Relaxed structures: P42/mnm MoO2(101) on Fm-3m SrCl2(111)

3 cells of MoO2(101) on 4 of SrCl2(111), with [010] along [10-1]; the film is strained by +1.4% and +0.2% in the plane and −0.5% along its normal. The learned potential PET-MAD placed the film on the substrate, for up to three pairs of terminations. DFT then relaxed up to 6 Å on each side of the interface, with the rest of the substrate held and the rest of the film rigid, and the same atoms of each slab alone.

The interface (40 Cl, 30 Mo, 60 O and 20 Sr atoms), relaxed in r2SCAN+rVV10:
150
Lattice="4.923 0 0 0 17.0537 0 0 0 44.8" pbc="T T F"
Cl 2.463 1.424 7.039
Cl 0.002 5.687 7.039
Cl 2.463 9.951 7.039
Cl 0.002 14.214 7.039
Sr 4.921 2.84 8.142
Sr 2.459 7.103 8.142
Sr 4.921 11.367 8.142
Sr 2.459 15.63 8.142
Cl 0.001 0.001 9.141
Cl 2.462 4.264 9.141
Cl 0.001 8.528 9.141
Cl 2.462 12.791 9.141
Cl 4.921 2.842 11.139
Cl 2.46 7.105 11.139
Cl 4.921 11.368 11.139
Cl 2.46 15.632 11.139
Sr 0 0 12.139
Sr 2.462 4.263 12.139
Sr 0 8.527 12.139
Sr 2.462 12.79 12.139
Cl 2.462 1.421 13.143
Cl 0 5.685 13.143
Cl 2.462 9.948 13.143
Cl 0 14.211 13.143
Cl 0 0 15.153
Cl 2.462 4.263 15.153
Cl 0 8.527 15.153
Cl 2.462 12.79 15.153
Sr 2.462 1.421 16.158
Sr 0 5.685 16.158
Sr 2.462 9.948 16.158
Sr 0 14.211 16.158
Cl 0 2.842 17.163
Cl 2.462 7.106 17.163
Cl 0 11.369 17.163
Cl 2.462 15.633 17.163
Cl 2.462 1.421 19.173
Cl 0 5.685 19.173
Cl 2.462 9.948 19.173
Cl 0 14.211 19.173
Sr 0 2.842 20.178
Sr 2.462 7.106 20.178
Sr 0 11.369 20.178
Sr 2.462 15.633 20.178
Cl 2.369 4.277 21.066
Cl 2.38 12.664 21.127
Cl 0.018 8.565 21.255
Cl 0.357 0.249 21.432
Cl 3.795 14.923 22.803
Cl 4.513 2.976 23.239
Cl 2.529 7.106 23.182
Cl 0.019 11.467 23.334
Sr 2.071 4.282 23.97
Sr 4.807 8.663 24.296
Sr 2.558 12.826 24.279
Sr 4.224 0.102 24.447
Cl 1.777 1.524 25.303
Cl 2.326 9.975 25.272
Cl 1.531 15.35 25.301
Cl 0.384 6.086 25.478
O 2.995 4.572 26.119
O 3.766 13.807 26.247
O 4.137 16.692 26.945
O 4.595 8.509 27.012
O 4.371 2.473 27.055
O 4.381 11.421 27.076
Mo 3.032 15.237 27.406
Mo 0.47 1.04 27.534
Mo 2.961 3.747 27.637
Mo 3.42 9.962 27.6
Mo 0.758 7.009 27.656
Mo 4.719 13.341 27.851
O 2.211 7.92 28.103
O 1.609 13.76 28.068
O 1.952 2.248 28.243
O 1.52 5.094 28.241
O 1.65 16.508 28.204
O 1.898 10.576 28.369
O 4.511 6.676 29.143
O 4.219 15.128 29.143
O 4.036 3.928 29.24
O 4.469 0.998 29.264
O 4.171 9.528 29.333
O 4.445 12.29 29.426
Mo 0.612 5.051 30.05
Mo 3.044 13.634 30.028
Mo 0.624 16.441 30.049
Mo 3.075 2.193 30.09
Mo 3.107 7.903 30.085
Mo 0.679 10.726 30.065
O 1.957 0.651 30.636
O 1.71 3.489 30.606
O 1.981 6.332 30.603
O 1.764 9.155 30.637
O 1.967 12.059 30.631
O 1.753 14.9 30.61
O 4.161 13.994 31.616
O 4.433 16.812 31.633
O 4.184 2.616 31.651
O 4.445 5.463 31.656
O 4.201 8.291 31.653
O 4.451 11.144 31.667
Mo 3.088 1.049 32.242
Mo 0.626 3.896 32.239
Mo 3.088 6.734 32.242
Mo 0.626 9.581 32.239
Mo 3.088 12.418 32.242
Mo 0.626 15.265 32.239
O 1.634 2.236 32.983
O 2.073 5.077 32.978
O 1.634 7.921 32.983
O 2.073 10.761 32.978
O 1.634 13.605 32.983
O 2.073 16.446 32.978
O 4.102 1.017 33.999
O 4.532 3.861 33.998
O 4.102 6.701 33.999
O 4.532 9.545 33.998
O 4.102 12.386 33.999
O 4.532 15.23 33.998
Mo 0.563 2.194 34.756
Mo 3.151 5.034 34.757
Mo 0.563 7.878 34.756
Mo 3.151 10.718 34.757
Mo 0.563 13.563 34.756
Mo 3.151 16.403 34.757
O 1.723 0.626 35.31
O 1.987 3.469 35.314
O 1.723 6.311 35.31
O 1.987 9.154 35.314
O 1.723 11.995 35.31
O 1.987 14.838 35.314
O 4.199 5.394 36.449
O 4.199 11.079 36.449
O 4.199 16.764 36.449
O 4.434 2.551 36.456
O 4.434 8.236 36.456
O 4.434 13.921 36.456
Mo 0.791 1.024 36.916
Mo 2.923 3.865 36.918
Mo 0.791 6.709 36.916
Mo 2.923 9.55 36.918
Mo 0.791 12.393 36.916
Mo 2.923 15.234 36.918
O 1.952 2.285 37.64
O 1.761 5.13 37.641
O 1.952 7.97 37.64
O 1.761 10.815 37.641
O 1.952 13.655 37.64
O 1.761 16.499 37.641

The strained slab of P42/mnm MoO2(101) alone (30 Mo and 60 O atoms), relaxed in r2SCAN+rVV10:
90
Lattice="4.923 0 0 0 17.0537 0 0 0 24" pbc="T T F"
O 4.291 2.622 6.752
O 4.201 5.464 6.751
O 4.291 8.306 6.752
O 4.202 11.149 6.751
O 4.291 13.992 6.752
O 4.201 16.833 6.751
Mo 0.438 1.208 7.296
Mo 3.131 4.05 7.295
Mo 0.438 6.892 7.296
Mo 3.131 9.734 7.295
Mo 0.438 12.577 7.295
Mo 3.131 15.419 7.295
O 1.957 2.188 7.897
O 1.61 5.03 7.898
O 1.958 7.873 7.895
O 1.611 10.713 7.898
O 1.957 13.557 7.898
O 1.61 16.398 7.898
O 4.456 1.072 8.997
O 4.035 3.914 8.998
O 4.455 6.756 8.997
O 4.035 9.598 8.998
O 4.455 12.441 8.997
O 4.035 15.283 8.998
Mo 3.006 2.25 9.753
Mo 0.562 5.093 9.75
Mo 3.006 7.935 9.753
Mo 0.562 10.778 9.75
Mo 3.007 13.619 9.753
Mo 0.562 16.462 9.75
O 1.934 0.66 10.299
O 1.633 3.502 10.298
O 1.934 6.345 10.299
O 1.633 9.187 10.298
O 1.934 12.03 10.299
O 1.633 14.872 10.298
O 4.387 5.512 11.35
O 4.387 11.197 11.35
O 4.387 16.881 11.35
O 4.104 2.67 11.351
O 4.104 8.354 11.351
O 4.104 14.039 11.351
Mo 3.015 1.092 11.931
Mo 0.554 3.939 11.929
Mo 3.015 6.777 11.931
Mo 0.554 9.624 11.929
Mo 3.015 12.461 11.931
Mo 0.554 15.308 11.929
O 1.562 2.279 12.672
O 2.001 5.12 12.667
O 1.562 7.964 12.672
O 2.001 10.804 12.667
O 1.562 13.649 12.672
O 2.001 16.489 12.667
O 4.03 1.06 13.688
O 4.46 3.904 13.687
O 4.03 6.744 13.688
O 4.46 9.588 13.687
O 4.03 12.429 13.688
O 4.46 15.273 13.687
Mo 0.491 2.237 14.446
Mo 3.079 5.077 14.446
Mo 0.491 7.921 14.446
Mo 3.079 10.761 14.446
Mo 0.491 13.606 14.446
Mo 3.079 16.446 14.446
O 1.651 0.669 14.999
O 1.915 3.512 15.003
O 1.651 6.354 14.999
O 1.915 9.197 15.003
O 1.651 12.038 14.999
O 1.915 14.882 15.003
O 4.362 2.595 16.145
O 4.127 5.438 16.139
O 4.362 8.279 16.145
O 4.127 11.122 16.139
O 4.362 13.964 16.145
O 4.127 16.807 16.139
Mo 0.719 1.067 16.606
Mo 2.851 3.908 16.607
Mo 0.719 6.752 16.606
Mo 2.851 9.593 16.607
Mo 0.719 12.436 16.606
Mo 2.851 15.277 16.607
O 1.879 2.329 17.329
O 1.688 5.173 17.33
O 1.879 8.013 17.329
O 1.688 10.858 17.33
O 1.879 13.698 17.329
O 1.688 16.542 17.33
